Relaxed structures from a DFT study of the intrinsic stacking fault on (111) in a random diamond-cubic Si0.667Ge0.333 alloy

They can include metastable forms and reference structures, such as a clean host or a free molecule. Learned potentials proposed many of the starting structures, and made any amorphous part.

The alloy (Ge48Si96), relaxed in r2SCAN:
144
Lattice="11.6964 -6.7529 0 0 13.5058 0 1.9494 1.1255 19.1387" pbc="T T T"
Si 3.89 4.511 0.338
Si 7.758 4.516 0.345
Si 7.786 -2.273 0.373
Si 11.735 -2.262 0.405
Si 1.95 1.145 0.383
Si 9.75 1.109 0.414
Ge 5.804 1.168 0.393
Ge 11.723 4.514 0.389
Ge 9.747 7.833 0.417
Si 1.985 7.884 0.37
Si 5.849 7.872 0.394
Ge 3.895 11.257 0.371
Ge 3.895 4.463 2.739
Ge 7.836 4.525 2.742
Ge 7.831 -2.271 2.765
Si 11.682 -2.284 2.766
Si 1.936 1.117 2.757
Si 5.807 1.148 2.785
Si 9.777 1.102 2.77
Si 11.698 4.52 2.789
Ge 1.958 7.915 2.76
Si 5.855 7.919 2.757
Si 9.76 7.863 2.821
Si 3.852 11.255 2.769
Ge 5.812 -1.12 3.526
Si 11.678 2.285 3.534
Si 1.935 12.388 3.549
Si 11.702 -4.513 3.572
Si 9.789 -1.127 3.568
Si 3.866 2.217 3.583
Ge 7.801 2.226 3.579
Ge 1.92 5.611 3.595
Si 9.786 5.637 3.593
Ge 5.848 5.665 3.591
Si 3.928 9.035 3.551
Si 7.809 8.965 3.578
Si 9.787 -1.151 5.949
Ge 11.716 2.269 5.945
Si 11.723 -4.486 5.961
Ge 5.821 -1.13 5.968
Si 3.854 2.289 5.961
Si 7.793 2.285 5.992
Si 1.953 5.619 6.011
Si 5.852 5.624 6.008
Si 9.747 5.598 5.973
Ge 3.919 8.991 5.971
Si 7.787 8.95 5.954
Ge 1.936 12.41 5.974
Ge 7.824 -2.292 6.738
Si 1.952 7.855 6.747
Si 11.711 -2.261 6.768
Ge 9.729 1.109 6.783
Si 1.948 1.173 6.797
Ge 5.819 1.175 6.766
Si 3.903 4.51 6.768
Si 7.801 4.513 6.775
Si 11.675 4.517 6.794
Si 5.878 7.851 6.795
Ge 9.767 7.866 6.785
Si 3.882 11.252 6.784
Si 11.697 -2.3 9.147
Si 3.932 4.481 9.147
Ge 7.783 -2.285 9.192
Si 1.935 1.141 9.188
Ge 5.817 1.132 9.216
Si 9.775 1.149 9.192
Si 7.811 4.543 9.16
Si 11.68 4.521 9.175
Si 5.885 7.846 9.176
Ge 1.917 7.889 9.155
Si 9.762 7.867 9.214
Ge 3.885 11.284 9.194
Si 5.854 5.612 9.943
Si 11.693 -4.507 9.976
Si 5.852 -1.124 10.007
Ge 9.78 -1.115 9.974
Si 3.86 2.277 9.991
Ge 7.822 2.288 9.979
Si 11.675 2.294 9.981
Ge 1.955 5.58 9.953
Si 9.747 5.629 9.974
Ge 3.929 8.976 10.005
Si 7.812 8.951 9.986
Si 1.907 12.403 9.974
Si 11.71 -4.484 12.341
Si 3.879 2.285 12.35
Si 11.691 2.269 12.348
Si 9.757 5.592 12.337
Si 7.827 8.998 12.338
Si 1.946 12.349 12.331
Si 5.87 -1.115 12.357
Ge 9.745 -1.123 12.412
Ge 7.793 2.265 12.42
Ge 1.942 5.624 12.398
Ge 5.82 5.62 12.353
Si 3.878 8.989 12.4
Si 9.759 -3.413 13.125
Ge 3.891 0.008 13.111
Si 11.693 0.048 13.142
Ge 11.7 6.75 13.128
Si 1.938 10.123 13.14
Si 7.77 -0.005 13.195
Si 1.945 3.351 13.176
Si 5.804 3.372 13.191
Si 9.774 3.389 13.179
Ge 7.832 6.749 13.167
Si 3.89 6.772 13.192
Ge 5.861 10.124 13.155
Ge 9.738 -3.429 15.518
Ge 11.692 0.048 15.527
Si 1.991 3.355 15.534
Si 9.742 3.389 15.541
Si 3.882 6.734 15.55
Si 1.923 10.106 15.509
Si 5.849 10.122 15.547
Ge 3.905 0.036 15.558
Si 7.782 0.043 15.555
Si 5.842 3.399 15.556
Si 7.818 6.725 15.566
Ge 11.7 6.739 15.583
Ge 11.731 -2.266 16.309
Si 9.72 1.159 16.317
Si 3.898 4.502 16.344
Si 7.799 4.499 16.326
Si 11.697 4.453 16.322
Si 1.973 7.891 16.32
Ge 3.88 11.225 16.334
Ge 7.779 -2.226 16.358
Si 1.953 1.156 16.371
Si 5.864 1.172 16.353
Si 9.722 7.842 16.377
Ge 5.855 7.864 16.35
Ge 11.715 -2.242 18.745
Si 1.984 1.147 18.723
Ge 9.745 1.118 18.721
Si 5.816 1.151 18.711
Si 3.903 4.504 18.718
Si 7.778 4.542 18.692
Ge 11.669 4.483 18.717
Ge 1.97 7.88 18.727
Si 9.718 7.868 18.732
Si 3.906 11.219 18.725
Si 7.817 -2.274 18.754
Si 5.859 7.884 18.754

The alloy (Ge48Si96), relaxed in r2SCAN:
144
Lattice="11.6964 -6.7529 0 0 13.5058 0 -1.9494 1.1255 19.1396" pbc="T T T"
Si 3.889 4.512 0.337
Si 7.759 4.516 0.342
Si 7.787 -2.273 0.368
Ge 3.902 -2.249 0.376
Si 1.949 1.15 0.387
Si 9.751 1.108 0.412
Ge 5.806 1.166 0.393
Si 0.035 4.494 0.405
Ge 9.742 7.834 0.41
Si 1.981 7.883 0.364
Si 5.853 7.873 0.4
Ge 0.019 11.262 0.391
Ge 3.897 4.465 2.737
Ge 7.838 4.529 2.739
Ge 7.832 -2.269 2.759
Si 1.936 1.124 2.763
Si 5.814 1.146 2.786
Si 9.779 1.1 2.769
Si -0.02 4.474 2.766
Ge 1.951 7.91 2.752
Si 5.861 7.92 2.766
Si 9.753 7.867 2.81
Si -0.007 11.267 2.79
Si 3.861 11.252 2.775
Ge 5.823 -1.119 3.543
Si -0.018 9.03 3.548
Si 3.922 9.024 3.539
Si 1.932 12.383 3.518
Si 9.783 -1.126 3.577
Si -0.008 2.245 3.564
Si 3.878 2.221 3.583
Ge 7.807 2.229 3.573
Ge 1.919 5.611 3.593
Si 9.782 5.647 3.597
Ge 5.85 5.661 3.592
Si 7.815 8.976 3.587
Si -0.039 2.282 5.95
Ge 3.888 8.95 5.948
Ge 1.902 12.388 5.926
Si 7.839 -4.51 5.97
Ge 5.889 -1.133 5.99
Si 9.761 -1.128 5.967
Si 3.896 2.298 5.96
Si 7.83 2.278 5.984
Si 1.945 5.611 6.008
Si 5.862 5.591 6.006
Si 9.733 5.641 5.983
Ge -0.015 8.995 5.969
Si 9.716 1.105 6.747
Si 9.76 -5.625 6.78
Si 7.852 -2.284 6.767
Ge 1.93 1.179 6.753
Ge 5.858 1.182 6.792
Si -0.003 4.503 6.765
Si 3.901 4.517 6.777
Si 7.812 4.502 6.781
Si 1.936 7.837 6.79
Ge 5.898 7.85 6.813
Ge 3.879 11.24 6.774
Si -0.042 11.268 6.765
Si 7.809 -2.303 9.145
Si 0.029 4.479 9.144
Si 9.738 -5.62 9.178
Ge 1.921 1.13 9.207
Ge 9.71 1.13 9.157
Si 5.874 1.165 9.198
Si 3.91 4.541 9.161
Si 7.788 4.519 9.17
Si 1.978 7.842 9.17
Si 5.866 7.868 9.232
Ge 3.871 11.225 9.216
Ge -0.013 11.286 9.182
Si 1.951 5.609 9.942
Ge 9.755 -1.175 9.96
Si 1.944 -1.119 10.016
Ge 5.884 -1.112 9.959
Si -0.038 2.273 9.984
Ge 3.918 2.29 9.986
Si 7.779 2.297 9.989
Si 5.851 5.625 9.973
Si 9.709 5.648 9.976
Si 3.906 8.948 9.986
Ge 0.026 8.978 9.999
Si 7.803 8.996 9.977
Si 7.817 -4.485 12.341
Si -0.018 2.284 12.347
Si 5.86 5.588 12.337
Si 9.746 5.596 12.333
Si 3.926 8.996 12.338
Si 1.965 -1.111 12.364
Ge 5.849 -1.122 12.402
Ge 9.743 -1.129 12.403
Ge 3.891 2.265 12.424
Si 7.795 2.271 12.354
Ge 1.921 5.619 12.351
Si -0.021 8.991 12.396
Ge -0.009 0.01 13.118
Si 7.796 0.047 13.14
Si 9.74 3.371 13.144
Ge 7.804 6.749 13.128
Si 5.863 10.093 13.116
Si 9.747 -3.403 13.178
Si 3.873 -0.007 13.194
Si 1.904 3.372 13.193
Si 5.876 3.386 13.18
Ge 3.936 6.746 13.165
Si -0.006 6.774 13.191
Ge 1.962 10.125 13.155
Si 9.792 -3.399 15.537
Ge 7.794 0.047 15.523
Si 5.842 3.388 15.541
Si 9.723 3.355 15.512
Si -0.015 6.736 15.55
Si 1.949 10.122 15.548
Ge 5.841 10.077 15.51
Ge 0.005 0.038 15.564
Si 3.884 0.042 15.555
Si 1.942 3.4 15.559
Si 3.92 6.723 15.565
Ge 7.803 6.739 15.583
Ge 7.832 -2.266 16.305
Si 9.769 1.138 16.316
Si 5.82 1.158 16.316
Si -0.002 4.504 16.347
Si 3.899 4.498 16.328
Si 7.796 4.452 16.32
Ge -0.019 11.227 16.34
Si 9.749 -5.598 16.377
Ge 3.881 -2.228 16.356
Si 1.965 1.172 16.356
Si 5.821 7.843 16.372
Ge 1.957 7.865 16.353
Si 9.779 -5.607 18.731
Ge 7.815 -2.242 18.741
Ge 5.846 1.117 18.719
Ge 9.765 1.127 18.72
Si 1.914 1.151 18.716
Si 0.001 4.507 18.72
Si 3.877 4.541 18.694
Ge 7.766 4.481 18.714
Si 5.815 7.868 18.726
Si 0.007 11.222 18.732
Si 1.961 7.886 18.758
Si 3.919 11.229 18.752

The alloy (Ge48Si96), relaxed in r2SCAN:
144
Lattice="11.6964 -6.7529 0 0 13.5058 0 0 -2.251 19.1391" pbc="T T T"
Si 3.887 4.506 0.335
Ge 9.747 -5.673 0.413
Si 7.785 -2.271 0.373
Ge 3.899 -2.243 0.375
Si 1.951 1.148 0.384
Si 9.75 1.11 0.408
Ge 5.804 1.167 0.388
Si 0.038 4.49 0.407
Si 7.76 4.51 0.35
Si 1.978 7.882 0.367
Si 5.853 7.871 0.399
Ge 0.023 11.262 0.388
Ge 3.894 4.456 2.734
Ge 7.839 4.518 2.75
Si 9.761 -5.641 2.814
Ge 7.831 -2.264 2.764
Si 11.682 -2.281 2.769
Si 3.856 -2.244 2.775
Si 1.939 1.121 2.76
Si 5.811 1.146 2.779
Si 9.777 1.105 2.762
Si 11.693 4.515 2.788
Ge 1.947 7.913 2.755
Si 5.86 7.919 2.764
Si 1.927 -1.119 3.536
Ge 5.818 -1.113 3.544
Si 3.919 9.033 3.525
Si 7.818 -4.53 3.578
Si 9.789 -1.117 3.564
Si 0.004 2.241 3.573
Si 3.877 2.214 3.589
Ge 7.803 2.214 3.585
Si 11.671 2.281 3.551
Ge 1.925 5.611 3.595
Si 9.787 5.641 3.593
Ge 5.845 5.654 3.582
Si 9.794 -1.109 5.944
Ge 3.878 8.976 5.928
Si 7.844 -4.533 5.956
Ge 1.898 -1.082 5.952
Ge 5.859 -1.084 5.994
Si 7.799 2.219 6.004
Si 0.007 2.267 5.965
Si 3.893 2.266 5.974
Ge 11.673 2.254 5.973
Si 1.952 5.611 6.012
Si 5.828 5.587 5.99
Si 9.763 5.636 5.974
Si 0.003 4.506 6.738
Si 9.777 -5.636 6.756
Ge 7.858 -2.266 6.771
Ge 3.873 -2.248 6.781
Si 9.722 1.099 6.79
Si 1.95 1.176 6.771
Si 5.837 1.179 6.793
Si 3.893 4.495 6.784
Ge 7.808 4.49 6.796
Si 11.665 4.519 6.805
Si 1.935 7.846 6.762
Ge 5.879 7.847 6.757
Si 9.753 -5.674 9.139
Si 1.98 1.114 9.147
Ge 3.866 -2.254 9.225
Si 7.837 -2.225 9.184
Ge 11.661 -2.242 9.152
Si 9.73 1.135 9.174
Si 5.854 1.175 9.17
Si 3.929 4.468 9.17
Si 7.811 4.492 9.222
Si 11.678 4.511 9.192
Ge 1.94 7.907 9.18
Ge 5.833 7.851 9.205
Ge 7.836 -4.49 9.971
Si 1.908 -1.098 9.983
Ge 5.875 -1.089 9.967
Si 9.729 -1.085 9.991
Ge 0.005 2.206 9.956
Si 3.898 2.24 9.952
Si 7.798 2.252 9.976
Si 11.655 2.267 9.97
Ge 1.977 5.601 10.002
Si 5.857 5.575 9.985
Si 9.744 5.625 9.976
Si 3.899 9.002 10.018
Si 1.929 -1.089 12.344
Si 7.809 2.216 12.338
Si 11.694 2.218 12.328
Si 5.875 5.622 12.339
Si 9.761 5.649 12.34
Ge 7.798 -4.5 12.41
Ge 11.689 -4.503 12.401
Ge 5.846 -1.112 12.41
Si 9.744 -1.107 12.355
Ge 3.869 2.247 12.358
Si 1.929 5.615 12.399
Si 3.918 9.012 12.365
Si 9.744 -3.328 13.144
Si 11.688 -0.005 13.143
Ge 9.754 3.375 13.126
Si 7.809 6.717 13.124
Ge 1.941 10.141 13.11
Si 11.693 -6.777 13.176
Si 5.822 -3.381 13.192
Si 3.857 -0.004 13.185
Si 7.825 0.013 13.177
Si 1.94 3.399 13.195
Ge 5.885 3.375 13.169
Ge 3.911 6.747 13.16
Ge 9.743 -3.328 15.527
Si 0.042 -0.021 15.534
Si 7.792 0.013 15.538
Si 11.672 -0.022 15.512
Ge 7.789 6.7 15.519
Si 5.833 -3.333 15.553
Si 3.893 0.024 15.552
Si 5.869 3.35 15.568
Si 1.932 3.36 15.552
Ge 9.753 3.364 15.581
Si 3.899 6.745 15.552
Ge 1.955 10.167 15.557
Ge 9.781 -5.643 16.31
Si 3.915 -2.204 16.35
Si 7.769 -2.218 16.315
Si 1.948 1.124 16.341
Si 5.849 1.122 16.325
Si 9.746 1.077 16.317
Si 0.021 4.514 16.319
Ge 1.931 7.85 16.338
Ge 3.905 4.486 16.357
Si 7.773 4.463 16.379
Ge 5.829 7.902 16.36
Si 0.004 11.284 16.373
Ge 9.764 -5.619 18.746
Ge 7.795 -2.26 18.718
Si 3.865 -2.225 18.708
Si 1.951 1.126 18.714
Ge 9.718 1.105 18.711
Si 5.828 1.164 18.691
Ge 0.017 4.5 18.723
Si 7.768 4.487 18.734
Si 1.958 7.844 18.73
Si 0.035 11.274 18.726
Si 3.909 4.506 18.762
Si 5.867 7.853 18.756

The alloy (Ge48Si96), relaxed in r2SCAN:
144
Lattice="11.6964 -6.7529 0 0 13.5058 0 -1.9494 1.1255 19.1399" pbc="T T T"
Si 3.89 4.512 0.336
Si 7.788 -2.273 0.369
Ge 3.898 -2.249 0.381
Si 1.951 1.148 0.391
Si 9.747 1.106 0.419
Ge 5.804 1.17 0.397
Si 0.037 4.489 0.415
Si 7.757 4.518 0.355
Ge 9.747 7.832 0.419
Si 1.979 7.883 0.373
Si 5.851 7.874 0.402
Ge 0.021 11.262 0.39
Ge 3.896 4.466 2.734
Ge 7.833 -2.269 2.76
Si 1.94 1.122 2.768
Si 9.772 1.1 2.776
Si 5.811 1.151 2.789
Si -0.016 4.468 2.778
Ge 7.834 4.531 2.754
Ge 1.946 7.911 2.762
Si 5.857 7.922 2.768
Si 9.762 7.865 2.821
Si -0.008 11.268 2.788
Si 3.856 11.254 2.781
Ge 5.822 -1.117 3.531
Si -0.027 9.034 3.546
Si 3.917 9.026 3.543
Si 1.926 12.383 3.531
Si 9.785 -1.129 3.575
Si 0.004 2.238 3.578
Si 3.876 2.226 3.585
Ge 7.802 2.23 3.58
Ge 1.924 5.609 3.591
Si 9.787 5.643 3.599
Ge 5.842 5.666 3.593
Si 7.818 8.974 3.575
Si 7.847 -4.506 5.931
Si 9.79 -1.151 5.941
Si 3.887 2.309 5.947
Ge -0.025 8.993 5.948
Ge 3.878 8.964 5.938
Ge 1.9 12.378 5.928
Ge 5.866 -1.105 5.956
Si 0.006 2.245 5.952
Si 7.799 2.304 5.975
Si 1.952 5.605 5.987
Si 5.823 5.621 5.991
Si 9.764 5.62 5.965
Si 9.767 -3.386 6.737
Ge 3.876 0.049 6.733
Si 0.014 6.717 6.719
Si 1.937 10.123 6.744
Ge 5.885 10.099 6.743
Ge 7.861 0.04 6.767
Si 1.933 3.373 6.755
Si 5.842 3.387 6.753
Si 9.726 3.403 6.772
Si 3.885 6.707 6.783
Ge 7.8 6.748 6.775
Si -0.035 13.525 6.775
Si 9.749 -3.422 9.126
Si 1.915 3.391 9.137
Si 5.869 3.402 9.14
Ge 0.023 6.732 9.126
Ge 3.86 0.014 9.171
Si 7.81 0.045 9.177
Si 9.709 3.406 9.151
Si 3.91 6.726 9.168
Si 7.806 6.742 9.201
Ge 1.972 10.144 9.158
Ge 5.88 10.073 9.189
Si -0.018 13.515 9.168
Si -0.003 2.258 9.947
Si 1.973 5.607 9.941
Ge 9.729 -1.162 9.951
Si 1.914 -1.102 9.977
Ge 5.866 -1.113 9.965
Ge 3.891 2.313 9.959
Si 7.79 2.28 9.96
Si 5.861 5.623 9.956
Si 9.745 5.626 9.96
Ge -0.041 9.019 9.981
Si 3.904 8.956 9.97
Si 7.853 8.966 9.977
Si -0.01 2.278 12.335
Si 7.793 2.27 12.348
Si 5.861 5.593 12.337
Si 9.755 5.588 12.339
Si 3.928 8.999 12.339
Si 7.825 -4.492 12.354
Si 1.963 -1.111 12.35
Ge 5.842 -1.12 12.418
Ge 9.74 -1.13 12.409
Ge 3.888 2.269 12.416
Ge 1.923 5.619 12.362
Si -0.031 8.995 12.397
Ge -0.005 0.009 13.129
Si 7.792 0.049 13.15
Ge 7.81 6.742 13.141
Si 5.866 10.091 13.125
Si 9.756 -3.407 13.178
Si 3.864 -0.003 13.195
Si 1.903 3.371 13.2
Si 5.874 3.388 13.177
Si 9.734 3.369 13.159
Si -0.008 6.777 13.193
Ge 3.937 6.751 13.176
Ge 1.957 10.127 13.154
Si 9.797 -3.4 15.537
Ge 7.793 0.048 15.533
Si 5.842 3.388 15.54
Si 9.72 3.352 15.525
Si 1.948 10.123 15.547
Ge 5.843 10.076 15.519
Ge 0.008 0.037 15.572
Si 3.881 0.044 15.556
Si 1.943 3.399 15.565
Si -0.016 6.737 15.553
Si 3.921 6.726 15.574
Ge 7.805 6.735 15.594
Ge 7.837 -2.269 16.31
Si 9.769 1.135 16.328
Si 5.819 1.158 16.319
Si 7.794 4.449 16.33
Si 3.902 4.498 16.33
Ge -0.018 11.225 16.343
Si 9.753 -5.598 16.381
Ge 3.88 -2.227 16.357
Si 1.967 1.172 16.364
Si 0.001 4.503 16.35
Si 5.825 7.842 16.382
Ge 1.957 7.866 16.356
Si 9.782 -5.607 18.733
Ge 7.819 -2.244 18.747
Ge 5.844 1.118 18.722
Ge 9.765 1.123 18.733
Si 1.917 1.15 18.722
Si 0.003 4.505 18.723
Si 3.88 4.543 18.696
Ge 7.764 4.479 18.724
Si 5.819 7.868 18.737
Si 0.008 11.219 18.734
Si 1.96 7.887 18.761
Si 3.919 11.23 18.755

The alloy (Ge48Si96), relaxed in r2SCAN:
144
Lattice="11.6964 -6.7529 0 0 13.5058 0 0 -2.251 19.1396" pbc="T T T"
Si 3.888 4.511 0.336
Ge 9.749 -5.675 0.423
Si 7.787 -2.272 0.371
Ge 3.899 -2.249 0.379
Si 1.951 1.147 0.392
Si 9.746 1.108 0.418
Ge 5.806 1.171 0.392
Si 0.039 4.489 0.415
Si 7.757 4.515 0.354
Si 1.978 7.881 0.374
Si 5.852 7.873 0.408
Ge 0.023 11.261 0.387
Ge 3.894 4.464 2.734
Si 9.764 -5.644 2.826
Si 3.858 -2.253 2.779
Ge 7.833 -2.269 2.761
Si 11.683 -2.285 2.778
Si 1.94 1.119 2.77
Si 9.772 1.102 2.774
Si 5.814 1.151 2.785
Ge 7.832 4.526 2.753
Si 11.692 4.512 2.786
Ge 1.945 7.909 2.762
Si 5.858 7.919 2.775
Si 1.93 -1.126 3.531
Ge 5.823 -1.113 3.528
Si 11.67 2.28 3.547
Si 3.915 9.026 3.541
Si 7.82 -4.531 3.581
Si 9.786 -1.126 3.565
Si 0.005 2.239 3.583
Si 3.879 2.224 3.58
Ge 7.803 2.229 3.588
Ge 1.923 5.61 3.599
Si 9.787 5.635 3.593
Ge 5.84 5.661 3.594
Si 7.847 -4.503 5.938
Ge 1.904 -1.132 5.928
Si 9.793 -1.146 5.928
Ge 11.671 2.238 5.95
Si 3.892 2.305 5.939
Ge 3.872 8.965 5.934
Ge 5.865 -1.099 5.954
Si 0.008 2.248 5.958
Si 7.801 2.301 5.988
Si 1.953 5.608 6
Si 5.822 5.615 5.991
Si 9.764 5.61 5.955
Ge 5.876 -3.401 6.73
Si 9.768 -3.371 6.734
Ge 3.876 0.052 6.74
Si 0.008 6.717 6.731
Si 11.659 -6.741 6.756
Ge 7.866 0.032 6.77
Si 1.946 3.372 6.751
Si 5.84 3.381 6.764
Si 9.73 3.399 6.785
Si 3.889 6.712 6.785
Ge 7.803 6.741 6.758
Si 1.934 10.121 6.751
Si 11.673 -6.778 9.138
Si 9.752 -3.346 9.123
Ge 11.666 0.005 9.143
Si 1.98 3.366 9.129
Ge 5.834 -3.401 9.169
Ge 3.858 0.042 9.183
Si 7.831 0.026 9.183
Si 5.854 3.376 9.157
Si 9.732 3.383 9.172
Si 7.817 6.706 9.175
Si 3.936 6.75 9.168
Ge 1.938 10.127 9.17
Ge 0.009 2.25 9.927
Si 5.868 5.615 9.948
Ge 7.838 -4.534 9.956
Si 1.908 -1.103 9.974
Ge 5.865 -1.098 9.97
Si 9.722 -1.136 9.972
Si 3.904 2.301 9.955
Si 7.797 2.259 9.959
Si 11.655 2.259 9.965
Ge 1.974 5.611 9.977
Si 9.754 5.615 9.96
Si 3.895 8.969 9.98
Si 1.93 -1.098 12.349
Si 7.808 2.221 12.34
Si 11.694 2.212 12.339
Si 5.882 5.631 12.328
Si 9.763 5.641 12.343
Ge 7.799 -4.502 12.412
Ge 11.692 -4.497 12.394
Ge 5.84 -1.117 12.424
Si 9.742 -1.12 12.355
Ge 3.871 2.262 12.372
Si 1.928 5.617 12.396
Si 3.917 9.009 12.353
Si 11.684 -0.012 13.149
Ge 9.754 3.371 13.141
Si 7.814 6.716 13.132
Ge 1.943 10.132 13.123
Si 11.694 -6.776 13.171
Si 5.818 -3.388 13.196
Si 9.744 -3.334 13.155
Si 3.853 0 13.19
Si 7.824 0.011 13.174
Si 1.937 3.406 13.204
Ge 5.889 3.386 13.178
Ge 3.912 6.746 13.161
Ge 9.742 -3.333 15.537
Si 0.043 -0.018 15.532
Si 7.792 0.013 15.537
Si 11.669 -0.025 15.518
Ge 7.791 6.7 15.525
Si 5.831 -3.336 15.557
Si 3.892 0.026 15.557
Si 1.93 3.363 15.561
Si 5.871 3.356 15.575
Ge 9.753 3.363 15.594
Si 3.899 6.745 15.553
Ge 1.958 10.165 15.567
Ge 9.783 -5.645 16.317
Si 7.768 -2.217 16.316
Si 1.947 1.127 16.347
Si 5.85 1.126 16.325
Si 9.744 1.075 16.325
Si 0.018 4.514 16.33
Ge 1.931 7.848 16.341
Si 3.916 -2.202 16.358
Ge 3.905 4.491 16.361
Si 7.774 4.468 16.388
Ge 5.829 7.902 16.363
Si 0.006 11.288 16.376
Ge 7.794 -2.258 18.72
Si 3.867 -2.224 18.718
Si 1.952 1.128 18.72
Ge 9.714 1.105 18.719
Si 5.828 1.168 18.691
Ge 0.015 4.502 18.734
Si 7.768 4.492 18.742
Si 1.958 7.842 18.733
Si 0.036 11.277 18.73
Ge 9.767 -5.621 18.753
Si 3.909 4.511 18.765
Si 5.868 7.853 18.759

The alloy (Ge48Si96), relaxed in r2SCAN:
144
Lattice="11.6964 -6.7529 0 0 13.5058 0 1.9494 1.1255 19.1399" pbc="T T T"
Si 3.888 4.511 0.338
Si 7.787 -2.272 0.371
Si 11.735 -2.264 0.415
Si 1.951 1.147 0.391
Si 9.747 1.107 0.419
Ge 5.807 1.171 0.395
Si 7.759 4.516 0.356
Ge 11.719 4.51 0.387
Ge 9.749 7.833 0.419
Si 1.98 7.882 0.372
Si 5.852 7.875 0.405
Ge 3.897 11.257 0.378
Ge 3.896 4.464 2.737
Ge 7.833 -2.267 2.762
Si 11.682 -2.285 2.777
Si 1.94 1.12 2.766
Si 9.772 1.1 2.776
Si 5.814 1.151 2.788
Ge 7.838 4.528 2.754
Si 11.694 4.517 2.787
Ge 1.95 7.91 2.763
Si 5.859 7.923 2.771
Si 9.763 7.865 2.821
Si 3.855 11.254 2.777
Ge 5.818 -1.117 3.526
Si 11.671 2.281 3.536
Si 3.919 9.029 3.545
Si 1.93 12.385 3.537
Si 11.701 -4.515 3.578
Si 9.786 -1.129 3.575
Si 3.876 2.22 3.582
Ge 7.803 2.229 3.589
Ge 1.922 5.608 3.597
Si 9.789 5.642 3.596
Ge 5.844 5.664 3.587
Si 7.819 8.977 3.579
Si 9.791 -1.153 5.941
Ge 5.86 -1.106 5.949
Ge 11.67 2.24 5.933
Si 3.887 2.299 5.943
Ge 3.88 8.971 5.941
Si 7.847 9.002 5.936
Ge 1.906 12.381 5.938
Si 11.705 -4.51 5.952
Si 7.796 2.301 5.989
Si 1.948 5.603 5.997
Si 5.824 5.619 5.981
Si 9.765 5.618 5.96
Si 9.772 -3.388 6.739
Si 11.705 -0.028 6.723
Si 5.83 3.386 6.75
Si 1.931 10.122 6.736
Ge 3.884 0.049 6.763
Ge 7.855 0.028 6.761
Si 1.939 3.364 6.756
Si 9.732 3.403 6.769
Si 3.888 6.71 6.765
Ge 7.801 6.745 6.767
Si 11.66 6.77 6.774
Ge 5.887 10.107 6.753
Si 9.765 -3.425 9.13
Ge 11.685 0.03 9.132
Si 1.945 3.336 9.138
Si 5.815 3.401 9.135
Si 9.748 3.408 9.147
Si 3.936 6.727 9.137
Ge 1.918 10.148 9.146
Ge 3.895 0.021 9.217
Si 7.778 -0.002 9.167
Si 7.81 6.737 9.191
Si 11.681 6.76 9.165
Ge 5.901 10.131 9.204
Si 11.706 -4.509 9.948
Ge 7.781 2.269 9.942
Ge 1.977 5.601 9.941
Si 5.86 5.625 9.935
Ge 9.714 -1.162 9.951
Si 5.876 -1.105 9.989
Si 3.897 2.302 9.973
Si 11.652 2.283 9.967
Si 9.752 5.627 9.961
Ge 3.896 8.968 9.994
Si 7.856 8.966 9.968
Si 1.913 12.401 9.975
Si 11.713 -4.487 12.335
Si 11.685 2.267 12.349
Si 9.762 5.593 12.34
Si 7.844 9.003 12.34
Si 1.947 12.345 12.346
Si 5.876 -1.109 12.36
Ge 9.735 -1.131 12.409
Si 3.89 2.29 12.351
Ge 7.783 2.261 12.407
Ge 1.946 5.629 12.401
Ge 5.82 5.625 12.36
Si 3.872 8.99 12.407
Si 9.768 -3.414 13.14
Ge 3.896 0.01 13.121
Si 11.687 0.044 13.137
Ge 11.704 6.751 13.142
Si 7.77 -0.004 13.205
Si 1.949 3.351 13.171
Si 5.807 3.376 13.202
Si 9.767 3.386 13.174
Si 3.891 6.775 13.204
Ge 7.838 6.754 13.173
Si 1.933 10.119 13.153
Ge 5.864 10.125 13.152
Ge 9.743 -3.429 15.53
Ge 11.689 0.044 15.524
Si 1.993 3.355 15.532
Si 9.737 3.387 15.538
Si 1.92 10.104 15.52
Si 5.849 10.122 15.547
Ge 3.907 0.037 15.566
Si 7.782 0.045 15.563
Si 5.844 3.401 15.566
Si 3.882 6.736 15.56
Si 7.819 6.727 15.572
Ge 11.701 6.74 15.595
Ge 11.734 -2.267 16.315
Si 9.719 1.159 16.319
Si 3.896 4.5 16.349
Si 7.799 4.5 16.332
Si 11.69 4.45 16.325
Si 1.967 7.887 16.325
Ge 3.879 11.223 16.338
Ge 7.778 -2.227 16.361
Si 1.954 1.156 16.377
Si 5.865 1.173 16.363
Si 9.72 7.842 16.387
Ge 5.855 7.866 16.358
Si 1.984 1.147 18.729
Ge 9.744 1.117 18.722
Si 5.816 1.151 18.721
Si 3.9 4.503 18.722
Si 7.779 4.544 18.698
Ge 11.663 4.479 18.721
Ge 1.965 7.876 18.732
Si 9.716 7.867 18.741
Si 3.906 11.218 18.73
Si 7.816 -2.275 18.758
Ge 11.716 -2.243 18.75
Si 5.859 7.886 18.763
